Relaxed point defects in Hf3Ge (P42/n)

Each is one defect in a periodic cell, named by the atoms that it adds and removes. Nearby atoms may have rearranged, and its site needn't be the most stable one. Unless it was free, the lattice is the bulk crystal's, which may come from another functional.

One interstitial Cu atom (CuGe16Hf48), relaxed in r2SCAN with the lattice free:
65
Lattice="-0.0168 -0.0736 10.8882 10.9459 -0.0158 5.4274 0.0124 10.944 5.3706" pbc="T T T"
Hf 3.024 1.143 2.505
Ge 0.506 2.242 2.89
Hf 5.86 0.739 4.061
Ge 3.183 0.474 5.178
Ge 2.25 4.875 5.235
Hf 1.157 2.348 5.578
Hf 4.27 3.003 5.573
Hf 1.847 9.291 6.569
Hf 10.217 0.294 6.796
Hf 6.197 5.058 6.817
Hf 0.327 6.105 6.772
Hf 7.029 1.792 6.873
Hf 9.393 3.581 6.882
Hf 3.394 6.665 7.053
Ge 5.944 7.699 7.889
Hf 3.026 1.121 7.951
Hf 2.382 4.103 8.038
Ge 0.458 2.165 8.34
Ge 4.968 3.116 8.33
Hf 8.5 6.628 8.258
Hf 3.885 9.073 9.246
Hf 1.52 7.236 9.422
Hf 0.745 10.511 9.395
Hf 5.863 0.708 9.481
Hf 10.553 4.65 9.509
Hf 4.722 5.765 9.496
Hf 9.116 1.504 9.646
Hf 7.296 3.834 9.645
Hf 9.79 8.43 10.637
Ge 3.183 0.414 10.654
Ge 2.267 4.86 10.681
Hf 6.691 7.842 10.658
Hf 1.172 2.335 11.016
Hf 4.263 2.945 11.011
Ge 8.645 5.908 11.03
Ge 7.798 10.376 10.958
Hf 1.788 9.313 11.945
Hf 5.164 10.179 12.035
Hf 3.609 6.938 12.087
Hf 10.163 0.269 12.232
Hf 0.345 6.099 12.185
Hf 7.005 1.778 12.325
Hf 9.371 3.538 12.323
Hf 6.199 5.026 12.251
Ge 5.966 7.715 13.344
Ge 10.439 8.571 13.322
Hf 2.407 4.191 13.443
Hf 8.489 6.581 13.713
Hf 7.921 9.675 13.653
Ge 4.929 3.1 13.773
Hf 3.725 9.262 14.306
Hf 1.589 7.198 14.821
Hf 0.752 10.464 14.848
Hf 4.701 5.754 14.91
Hf 10.525 4.576 14.969
Hf 9.11 1.461 15.136
Hf 7.254 3.807 15.094
Hf 6.787 7.822 16.131
Hf 9.75 8.405 16.091
Cu 4.23 8.09 16.345
Ge 7.765 10.374 16.402
Ge 8.651 5.846 16.483
Hf 5.18 10.212 17.593
Ge 10.437 8.538 18.773
Hf 7.883 9.602 19.088

One interstitial S atom (Ge16Hf48S), relaxed in r2SCAN with the lattice free:
65
Lattice="-0.0062 -0.1104 10.9217 10.9094 -0.0537 5.4546 -0.0017 10.923 5.3505" pbc="T T T"
Hf 3.021 1.18 2.561
Ge 0.471 2.257 2.881
Hf 5.83 0.774 4.142
Ge 2.261 4.915 5.162
Ge 3.191 0.464 5.261
S 6.884 2.784 5.518
Hf 1.164 2.376 5.572
Hf 4.25 3.02 5.558
Hf 1.806 9.331 6.548
Hf 3.612 6.969 6.583
Hf 0.375 6.186 6.681
Hf 9.275 3.576 6.834
Hf 6.206 5.004 6.753
Hf 10.146 0.277 6.851
Hf 7.124 1.45 7.445
Hf 2.405 4.195 7.933
Ge 5.951 7.679 7.887
Hf 3.007 1.112 8.03
Hf 8.451 6.558 8.22
Ge 0.469 2.187 8.342
Ge 4.924 3.079 8.353
Hf 1.541 7.222 9.303
Hf 3.881 9.047 9.291
Hf 4.677 5.756 9.414
Hf 0.755 10.507 9.429
Hf 10.513 4.644 9.493
Hf 5.726 0.565 9.708
Hf 7.268 3.803 9.656
Hf 9.117 1.458 9.788
Ge 2.231 4.863 10.622
Ge 3.094 0.392 10.729
Hf 6.626 7.82 10.652
Hf 9.703 8.407 10.654
Hf 1.096 2.336 11.039
Hf 4.183 2.934 11.001
Ge 8.607 5.893 10.995
Ge 7.711 10.331 11.036
Hf 3.572 6.93 12.033
Hf 1.797 9.291 12.018
Hf 6.094 5.061 12.141
Hf 0.321 6.089 12.156
Hf 5.036 10.073 12.175
Hf 10.168 0.203 12.289
Hf 6.986 1.713 12.346
Hf 9.368 3.507 12.25
Ge 5.913 7.664 13.331
Ge 10.418 8.567 13.341
Hf 2.377 4.149 13.395
Hf 8.488 6.633 13.637
Ge 4.92 3.082 13.743
Hf 7.863 9.606 13.741
Hf 7.394 4.06 14.609
Hf 4.62 5.765 14.824
Hf 1.518 7.149 14.772
Hf 3.847 8.967 14.783
Hf 10.502 4.596 14.908
Hf 0.692 10.446 14.875
Hf 9.052 1.478 15.183
Hf 6.601 7.73 16.099
Hf 9.724 8.364 16.108
Ge 8.603 5.847 16.439
Ge 7.705 10.24 16.516
Hf 5.022 10.006 17.62
Ge 10.362 8.472 18.806
Hf 7.847 9.62 19.207
